Relaxed crystal structures

PbSe (Fm-3m), relaxed in r2SCAN+rVV10:
{"group": "Fm-3m", "cell": {"a": 6.14}, "sites": [["Pb", "4a", 0, 0, 0], ["Se", "4b", 0.5, 0.5, 0.5]]}

PbSe2 (I4/mcm), relaxed in r2SCAN+rVV10:
{"group": "I4/mcm", "cell": {"a": 6.445, "c": 7.728}, "sites": [["Pb", "4a", 0, 0, 0.25], ["Se", "8h", 0.1303, 0.6303, 0]]}

BiSe (P-3m1), relaxed in r2SCAN+rVV10:
{"group": "P-3m1", "cell": {"a": 4.211, "c": 23.488}, "sites": [["Se", "2d", "1/3", "2/3", 0.0585], ["Bi", "2c", 0, 0, 0.1228], ["Se", "2d", "2/3", "1/3", 0.2042], ["Bi", "2d", "1/3", "2/3", 0.2838], ["Se", "2c", 0, 0, 0.3495], ["Bi", "2d", "2/3", "1/3", 0.4625]]}

PbSe (I41/amd), relaxed in r2SCAN+rVV10:
{"group": "I4_1/amd", "origin": 2, "cell": {"a": 4.352, "c": 24.044}, "sites": [["Pb", "8e", 0, 0.25, 0.0642], ["Se", "8e", 0, 0.25, 0.1808]]}

Bi2Se3 (Fddd), relaxed in r2SCAN+rVV10:
{"group": "Fddd", "origin": 2, "cell": {"a": 11.741, "b": 8.353, "c": 25.062}, "sites": [["Bi", "16g", 0.125, 0.125, 0.0436], ["Bi", "16g", 0.125, 0.125, 0.369], ["Se", "16f", 0.125, 0.3743, 0.125], ["Se", "32h", 0.1264, 0.3792, 0.4576]]}

PbSe (I41/amd), relaxed in r2SCAN+rVV10:
{"group": "I4_1/amd", "origin": 2, "cell": {"a": 4.348, "c": 48.928}, "sites": [["Pb", "8e", 0, 0.25, 0.0321], ["Se", "8e", 0, 0.25, 0.0906], ["Pb", "8e", 0, 0.25, 0.1583], ["Se", "8e", 0, 0.25, 0.2168]]}

PbSe (I41/amd), relaxed in r2SCAN+rVV10:
{"group": "I4_1/amd", "origin": 2, "cell": {"a": 4.344, "c": 73.558}, "sites": [["Pb", "8e", 0, 0.25, 0.0215], ["Se", "8e", 0, 0.25, 0.0608], ["Pb", "8e", 0, 0.25, 0.1047], ["Se", "8e", 0, 0.25, 0.145], ["Pb", "8e", 0, 0.25, 0.1888], ["Se", "8e", 0, 0.25, 0.2281]]}

PbSe3 (P-421m), relaxed in r2SCAN+rVV10:
{"group": "P-42_1m", "cell": {"a": 7.19, "c": 3.919}, "sites": [["Pb", "2a", 0, 0, 0], ["Se", "2c", 0, 0.5, 0.1881], ["Se", "4e", 0.1964, 0.6964, 0.5239]]}

Pb12Bi2Se15 (I4/m), relaxed in r2SCAN+rVV10:
{"group": "I4/m", "cell": {"a": 9.647, "c": 18.369}, "sites": [["Pb", "8h", 0.4036, 0.1959, 0], ["Pb", "16i", 0.2973, 0.8985, 0.1607], ["Bi", "4e", 0, 0, 0.3319], ["Se", "2b", 0, 0, 0.5], ["Se", "4e", 0, 0, 0.1767], ["Se", "8h", 0.3003, 0.9012, 0], ["Se", "16i", 0.4011, 0.2084, 0.1683]]}

Pb12Bi2Se15 (R-3m), relaxed in r2SCAN+rVV10:
{"group": "R-3m", "cell": {"a": 4.303, "c": 156.941}, "sites": [["Se", "3a", 0, 0, 0], ["Pb", "6c", 0, 0, 0.3447], ["Se", "6c", 0, 0, 0.6895], ["Pb", "6c", 0, 0, 0.0342], ["Se", "6c", 0, 0, 0.3789], ["Pb", "6c", 0, 0, 0.7237], ["Se", "6c", 0, 0, 0.0684], ["Pb", "6c", 0, 0, 0.4132], ["Se", "6c", 0, 0, 0.7579], ["Pb", "6c", 0, 0, 0.1027], ["Se", "6c", 0, 0, 0.4474], ["Pb", "6c", 0, 0, 0.7922], ["Se", "6c", 0, 0, 0.1369], ["Bi", "6c", 0, 0, 0.4822], ["Se", "6c", 0, 0, 0.8248]]}

Pb12Bi2Se15 (Cmcm), relaxed in r2SCAN+rVV10:
{"group": "Cmcm", "cell": {"a": 4.292, "b": 14.258, "c": 54.831}, "sites": [["Pb", "4a", 0, 0, 0], ["Pb", "8f", 0, 0.7263, 0.034], ["Pb", "8f", 0, 0.4509, 0.0683], ["Pb", "8f", 0, 0.1768, 0.1018], ["Pb", "8f", 0, 0.9062, 0.1367], ["Pb", "8f", 0, 0.6309, 0.1711], ["Bi", "8f", 0, 0.3559, 0.2048], ["Pb", "4c", 0, 0.1001, 0.25], ["Se", "8f", 0, 0.3626, 0.0167], ["Se", "8f", 0, 0.0887, 0.0512], ["Se", "8f", 0, 0.8137, 0.0855], ["Se", "8f", 0, 0.5384, 0.1184], ["Se", "8f", 0, 0.2656, 0.154], ["Se", "8f", 0, -0.0121, 0.1892], ["Se", "8f", 0, 0.7237, 0.2178], ["Se", "4c", 0, 0.4556, 0.25]]}
